Relaxed crystal structures

Ce4Ni3Pt (Pmm2), relaxed in r2SCAN:
{"group": "Pmm2", "cell": {"a": 3.74, "b": 4.29, "c": 10.82}, "sites": [["Ce", "1a", 0, 0, 0], ["Ce", "1b", 0, 0.5, 0.2851], ["Ce", "1c", 0.5, 0, 0.5033], ["Ce", "1d", 0.5, 0.5, 0.7672], ["Ni", "1a", 0, 0, 0.7123], ["Ni", "1b", 0, 0.5, 0.5647], ["Ni", "1c", 0.5, 0, 0.229], ["Pt", "1d", 0.5, 0.5, 0.059]]}

YNi4Pt (Cmmm), relaxed in r2SCAN:
{"group": "Cmmm", "cell": {"a": 4.778, "b": 8.945, "c": 3.974}, "sites": [["Y", "2a", 0, 0, 0], ["Ni", "4f", 0.25, 0.25, 0.5], ["Ni", "4i", 0, 0.3172, 0], ["Pt", "2c", 0.5, 0, 0.5]]}
